Relaxed surfaces of Mg2CaWN4 (Pmn21)

Miller indices refer to the conventional cell with roughly a = 7.0 Å, b = 6.0 Å, c = 5.3 Å. A slab's termination, or an adsorbate's site, needn't be the most stable one. Unless it was free, the lattice is the bulk crystal's, which may come from another functional.

A (010) slab (4 Ca, 8 Mg, 16 N and 4 W atoms), relaxed in r2SCAN:
32
Lattice="5.3364 0 0 0 7.1958 0 0 0 24.7373" pbc="T T F"
N 3.345 2.065 7.61
N 3.345 5.131 7.61
Mg 5.315 1.853 7.764
Mg 5.315 5.343 7.764
N 0.81 3.598 8.267
Ca 2.809 0 8.429
W 2.697 3.598 8.385
N 0.379 0 8.635
N 3.054 3.598 10.274
W 0.027 0 10.532
Ca 0.151 3.598 10.524
N 3.521 0 10.719
N 0.678 1.51 11.384
Mg 2.751 1.833 11.365
Mg 2.751 5.363 11.365
N 0.678 5.686 11.384
Mg 0.083 1.765 13.372
N 3.346 2.088 13.353
N 3.346 5.108 13.353
Mg 0.083 5.431 13.372
N 0.853 3.598 14.019
Ca 2.819 0 14.213
W 2.695 3.598 14.206
N 0.386 0 14.463
N 3.047 3.598 16.102
Ca 0.141 3.598 16.308
W 0.029 0 16.352
N 3.479 0 16.471
Mg 2.647 1.745 16.973
Mg 2.647 5.451 16.973
N 0.676 1.533 17.128
N 0.676 5.663 17.128

A (110) slab (6 Ca, 12 Mg, 24 N and 6 W atoms), relaxed in r2SCAN:
48
Lattice="5.3364 0 0 0 9.2703 0 0 0 27.8986" pbc="T T F"
Ca 2.796 8.585 7.443
N 0.457 8.66 7.711
N 3.311 6.497 8.126
Mg 5.308 6.743 8.16
N 0.675 2.331 8.787
Mg 2.656 2.5 8.918
W 0.037 0.62 9.069
N 3.488 0.688 9.154
N 0.818 5.673 9.62
W 2.675 5.777 9.699
N 3.324 4.042 10.009
Mg 0.056 3.802 10.114
N 0.648 0.002 10.726
Mg 2.734 9.036 10.892
N 3.041 6.927 11.166
Ca 0.16 7.088 11.383
Ca 2.831 3.106 12.113
N 0.363 3.208 12.23
Mg 0.072 1.091 12.386
N 3.33 0.873 12.572
Mg 2.745 6.312 13.174
N 0.692 6.073 13.403
W 0.029 4.363 13.7
N 3.518 4.496 13.847
N 0.849 0.081 14.052
W 2.697 0.214 14.199
N 3.36 7.774 14.496
Mg 0.077 7.535 14.725
N 0.662 3.703 15.327
Mg 2.74 3.486 15.512
N 3.031 1.369 15.669
Ca 0.163 1.471 15.786
Ca 2.828 6.759 16.516
N 0.372 6.92 16.733
Mg 0.066 4.811 17.007
N 3.316 4.574 17.173
Mg 2.724 0.774 17.785
N 0.656 0.535 17.89
W 0.007 8.069 18.2
N 3.487 8.174 18.278
N 0.82 3.888 18.744
W 2.705 3.957 18.83
Mg 5.324 2.077 18.981
N 3.343 2.246 19.112
Mg 2.64 7.104 19.739
N 0.642 7.35 19.773
N 3.125 5.187 20.187
Ca 0.127 5.262 20.456

A (230) slab (12 Ca, 24 Mg, 48 N and 12 W atoms), relaxed in r2SCAN:
96
Lattice="5.3364 0 0 0 24.5489 0 0 0 27.0402" pbc="T T F"
Ca 2.81 5.787 7.414
N 0.469 5.826 7.701
N 3.324 3.631 7.761
Mg 5.314 3.865 7.84
N 0.808 2.588 9.13
W 2.69 2.661 9.201
W 0.051 6.831 9.226
N 0.692 8.563 9.186
Ca 2.802 15.002 9.154
N 3.338 0.943 9.269
N 3.502 6.888 9.329
Mg 2.67 8.717 9.328
N 3.328 12.826 9.368
Mg 5.321 13.038 9.416
Mg 5.303 0.836 9.541
N 0.47 14.997 9.45
N 0.834 11.691 10.614
Mg 0.066 9.772 10.747
N 3.343 10.037 10.672
N 3.061 3.58 10.841
N 0.668 5.974 10.774
W 2.687 11.792 10.751
Mg 2.746 5.678 10.876
W 0.04 15.917 11.03
Ca 2.798 24.072 10.979
Ca 0.172 3.733 11.104
N 3.492 15.973 11.115
N 0.681 17.648 11.075
Mg 2.659 17.794 11.21
N 0.368 24.138 11.152
N 3.334 21.866 11.251
Mg 5.31 22.109 11.27
N 3.02 12.589 12.447
Ca 2.83 8.743 12.545
N 0.633 14.986 12.546
N 0.824 20.785 12.494
Mg 2.764 2.516 12.629
Mg 0.087 6.725 12.604
Ca 0.16 12.697 12.605
Mg 2.729 14.724 12.646
Mg 0.057 18.85 12.632
N 3.331 19.097 12.564
W 2.685 20.854 12.632
N 0.364 8.838 12.715
W 0.028 0.478 12.83
N 0.694 2.21 12.826
N 3.334 6.441 12.762
N 3.521 0.586 13.002
N 0.853 5.361 14.038
N 3.362 3.737 14.215
W 2.696 5.469 14.21
N 3.032 21.658 14.325
N 0.666 24.055 14.279
Mg 0.096 3.431 14.411
W 0.016 9.642 14.408
Mg 2.725 11.645 14.408
Mg 0.061 15.772 14.394
Ca 2.828 17.799 14.435
Mg 2.755 23.77 14.436
N 3.492 9.711 14.547
N 0.662 11.399 14.477
N 3.301 15.51 14.494
Ca 0.162 21.753 14.496
N 0.352 17.906 14.593
Mg 2.642 8.386 15.77
N 0.666 8.629 15.789
Mg 5.328 12.701 15.831
Ca 2.841 2.213 15.936
N 3.036 6.358 15.888
N 0.823 14.522 15.925
N 3.35 12.848 15.966
W 2.708 14.578 16.01
Ca 0.13 6.424 16.061
Mg 0.078 0.269 16.164
N 0.393 2.367 16.199
W 0.019 18.703 16.289
Mg 2.734 20.724 16.294
N 3.337 24.522 16.266
N 3.503 18.805 16.426
N 0.675 20.459 16.368
Mg 2.635 5.111 17.499
N 3.138 15.498 17.59
Mg 2.653 17.457 17.624
N 0.659 17.669 17.673
Mg 0.001 21.778 17.712
N 0.833 23.607 17.711
W 0.022 3.286 17.839
N 0.67 5.004 17.771
W 2.719 23.665 17.814
N 3.477 3.358 17.91
Ca 0.133 15.494 17.886
N 3.36 21.933 17.854
Mg 2.646 2.082 19.2
N 3.137 0.121 19.34
N 0.655 2.316 19.28
Ca 0.141 0.16 19.626

A (120) slab (8 Ca, 16 Mg, 32 N and 8 W atoms), relaxed in r2SCAN:
64
Lattice="5.3364 0 0 0 15.5331 0 0 0 26.7428" pbc="T T F"
Ca 2.81 6.278 7.631
N 3.325 4.097 7.718
Mg 5.315 4.317 7.819
N 0.474 6.277 7.931
N 3.34 1.25 8.889
N 0.81 2.898 8.949
W 2.692 2.963 9.031
Mg 5.304 1.111 9.146
W 0.049 7.09 9.564
N 3.5 7.129 9.667
N 0.684 8.816 9.733
Mg 2.663 8.939 9.893
N 3.336 12.971 10.425
Ca 2.796 15.19 10.433
Mg 5.31 13.209 10.469
N 0.369 15.231 10.61
N 3.059 3.676 10.772
Ca 0.171 3.798 11.044
N 0.667 6.061 11.003
Mg 2.744 5.752 11.065
Mg 0.059 9.82 11.428
N 3.333 10.069 11.397
N 0.825 11.751 11.526
W 2.685 11.805 11.676
W 0.026 0.377 12.384
Mg 2.762 2.421 12.431
N 3.52 0.462 12.567
N 0.691 2.096 12.59
Mg 0.083 6.588 12.91
N 3.332 6.287 13.032
Ca 2.825 8.59 13.115
N 0.361 8.668 13.289
N 3.03 12.397 13.454
Ca 0.156 12.476 13.628
N 0.663 14.779 13.711
Mg 2.752 14.478 13.833
N 3.36 3.436 14.153
N 0.852 5.07 14.176
Mg 0.093 3.112 14.312
W 2.694 5.155 14.359
W 0.016 9.261 15.067
N 3.493 9.314 15.217
N 0.665 10.997 15.346
Mg 2.727 11.245 15.315
Ca 2.839 1.735 15.699
N 3.335 15.005 15.739
Mg 0.076 15.313 15.677
N 0.391 1.857 15.971
N 3.037 5.834 16.132
Ca 0.128 5.876 16.31
Mg 2.642 7.856 16.274
N 0.668 8.094 16.318
Mg 5.331 12.127 16.85
N 3.353 12.25 17.01
N 0.831 13.937 17.076
W 2.717 13.975 17.179
Mg 2.636 4.421 17.597
W 0.023 2.57 17.712
N 3.478 2.634 17.793
N 0.671 4.282 17.854
N 3.142 14.788 18.812
Mg 2.647 1.216 18.924
N 0.657 1.436 19.025
Ca 0.141 14.788 19.112
